Relaxed surfaces of LiIrAl2 (Fm-3m)

Miller indices refer to the conventional cell with roughly a = 5.9 Å. A slab's termination, or an adsorbate's site, needn't be the most stable one. Unless it was free, the lattice is the bulk crystal's, which may come from another functional.

A (111) slab (20 Al, 10 Ir and 10 Li atoms), relaxed in r2SCAN:
40
Lattice="4.2439 0 0 0 7.3507 0 0 0 31.6457" pbc="T T F"
Li 0 2.451 7.046
Al 2.122 1.124 8.19
Al 0 4.964 8.165
Ir 2.122 3.632 8.847
Ir 0 0.011 9.018
Al 2.122 6.07 9.649
Al 0 2.476 9.747
Li 2.122 1.192 10.69
Li 0 4.926 10.69
Al 2.122 3.676 11.425
Al 0 7.345 11.53
Ir 0 2.456 12.345
Ir 2.122 6.118 12.356
Al 2.122 1.226 13.24
Al 0 4.898 13.237
Li 0 0 14.117
Li 2.122 3.674 14.074
Al 0 2.455 14.948
Al 2.122 6.12 14.96
Ir 2.122 1.225 15.823
Ir 0 4.9 15.823
Al 2.122 3.681 16.686
Al 0 7.346 16.698
Li 0 2.45 17.529
Li 2.122 6.127 17.572
Al 2.122 1.224 18.405
Al 0 4.903 18.409
Ir 2.122 3.683 19.29
Ir 0 7.344 19.301
Al 0 2.456 20.116
Al 2.122 6.125 20.221
Li 2.122 1.258 20.956
Li 0 4.875 20.955
Al 0 7.325 21.898
Al 2.122 3.731 21.997
Ir 0 2.439 22.628
Ir 2.122 6.169 22.799
Al 2.122 1.326 23.456
Al 0 4.837 23.481
Li 0 -0.001 24.6

A (111) slab (10 Al, 5 Ir and 5 Li atoms), relaxed in r2SCAN with the first 10 atoms held:
20
Lattice="4.2439 0 0 -2.122 3.6753 0 0 0 30.7794" pbc="T T F"
Al 0 0 11.491
Ir 0 2.45 12.358
Al 2.122 1.225 13.224
Li 0 0 14.09
Al 0 2.45 14.957
Ir 2.122 1.225 15.823
Al 0 0 16.689
Li 0 2.45 17.555
Al 2.122 1.225 18.422
Ir 0 0 19.288
Li 0 2.45 7.045
Al 2.122 1.225 8.219
Ir 0 0 8.88
Al 0 2.45 9.759
Li 2.122 1.225 10.704
Al 0 2.45 20.14
Li 2.122 1.225 20.955
Al 0 0 21.998
Ir 0 2.45 22.646
Al 2.122 1.225 23.457

A (110) slab (14 Al, 7 Ir and 7 Li atoms), relaxed in r2SCAN:
28
Lattice="4.2439 0 0 0 6.0018 0 0 0 27.0518" pbc="T T F"
Li 0 3.001 6.75
Al 2.122 1.366 7.247
Al 2.122 4.636 7.247
Ir 0 0 7.28
Al 0 1.512 9.25
Al 0 4.49 9.25
Ir 2.122 3.001 9.254
Li 2.122 0 9.401
Ir 0 0 11.398
Al 2.122 1.514 11.414
Li 0 3.001 11.392
Al 2.122 4.488 11.414
Li 2.122 0 13.526
Al 0 1.506 13.526
Ir 2.122 3.001 13.526
Al 0 4.495 13.526
Al 2.122 1.514 15.638
Al 2.122 4.488 15.638
Ir 0 0 15.654
Li 0 3.001 15.66
Li 2.122 0 17.651
Al 0 1.512 17.802
Ir 2.122 3.001 17.798
Al 0 4.49 17.802
Ir 0 0 19.772
Al 2.122 1.366 19.804
Al 2.122 4.636 19.804
Li 0 3.001 20.301

A (331) slab (32 Al, 16 Ir and 16 Li atoms), relaxed in r2SCAN:
64
Lattice="8.4878 0 0 2.122 9.2494 0 0 0 25.3353" pbc="T T F"
Li 4.247 2.965 7.06
Al 2.037 1.435 7.673
Al 6.458 1.434 7.675
Ir 4.246 0.12 7.959
Li 2.117 6.258 8.141
Ir 2.129 9.223 8.051
Li 6.378 6.211 8.164
Al 4.292 7.957 8.231
Al 8.447 7.976 8.229
Al 8.493 4.698 8.96
Al 4.246 4.809 9.019
Ir 2.15 3.419 9.257
Ir 6.344 3.409 9.267
Al 8.493 1.983 9.534
Al 4.244 1.946 9.613
Li 2.102 0.499 10.04
Li 6.39 0.503 10.044
Al 6.369 8.27 10.206
Al 2.122 8.239 10.29
Ir 8.48 6.801 10.536
Ir 4.257 6.83 10.575
Al 2.122 5.39 10.891
Al 6.37 5.385 10.89
Li 4.242 3.882 11.364
Li 8.491 3.882 11.351
Al 6.373 2.443 11.624
Al 2.117 2.451 11.616
Ir 4.244 0.948 12.014
Ir 8.489 0.951 12.022
Al 4.241 8.73 12.349
Al 8.491 8.719 12.349
Li 6.359 7.316 12.632
Li 2.129 7.288 12.703
Al 4.247 5.874 12.986
Al 8.485 5.885 12.987
Ir 2.122 4.407 13.321
Ir 6.365 4.404 13.313
Al 4.249 2.904 13.72
Al 8.481 2.912 13.711
Li 2.124 1.473 13.971
Li 6.363 1.473 13.984
Al 2.118 9.219 14.445
Al 6.366 9.214 14.444
Ir 4.231 7.774 14.76
Ir 8.495 7.803 14.799
Al 6.366 6.365 15.045
Al 2.119 6.334 15.129
Li 4.264 4.856 15.296
Li 8.464 4.851 15.291
Al 2.122 3.408 15.722
Al 6.361 3.372 15.801
Ir 4.216 1.936 16.078
Ir 8.51 1.946 16.068
Al 2.12 0.546 16.317
Al 6.361 0.657 16.376
Al 4.196 6.647 17.105
Al 8.528 6.628 17.107
Li 6.371 8.347 17.194
Li 2.11 8.393 17.171
Ir 6.359 5.382 17.284
Ir 2.12 5.235 17.377
Al 4.329 3.92 17.662
Al 8.396 3.921 17.66
Li 2.119 2.39 18.275

A (221) slab (22 Al, 11 Ir and 11 Li atoms), relaxed in r2SCAN:
44
Lattice="4.2439 0 0 0 12.7318 0 0 0 25.3233" pbc="T T F"
Al 2.122 1.452 7.369
Li 2.122 6.367 7.507
Ir 0 0.048 7.807
Li 0 9.754 8.189
Al 2.122 11.5 8.177
Al 0 4.82 8.329
Ir 2.122 3.528 8.823
Al 0 2.123 9.151
Al 2.122 8.425 9.263
Ir 0 7.073 9.557
Li 2.122 0.737 9.806
Al 0 12.006 10.145
Al 2.122 5.698 10.154
Ir 2.122 10.605 10.618
Li 0 4.201 10.778
Al 0 9.191 11.057
Al 2.122 2.807 11.233
Ir 0 1.388 11.725
Li 2.122 7.8 11.688
Al 0 6.408 12.059
Al 2.122 12.698 12.201
Ir 2.122 4.951 12.662
Li 0 11.317 12.662
Al 2.122 9.937 13.122
Al 0 3.494 13.264
Li 2.122 2.102 13.635
Ir 0 8.515 13.598
Al 2.122 7.095 14.09
Al 0 0.712 14.266
Li 0 5.701 14.545
Ir 2.122 12.029 14.705
Al 2.122 4.205 15.169
Al 0 10.629 15.178
Li 2.122 9.166 15.517
Ir 0 2.829 15.766
Al 2.122 1.477 16.061
Al 0 7.78 16.173
Ir 2.122 6.375 16.501
Al 0 5.082 16.995
Li 0 0.149 17.134
Al 2.122 11.135 17.146
Ir 0 9.855 17.516
Li 2.122 3.535 17.816
Al 2.122 8.45 17.954
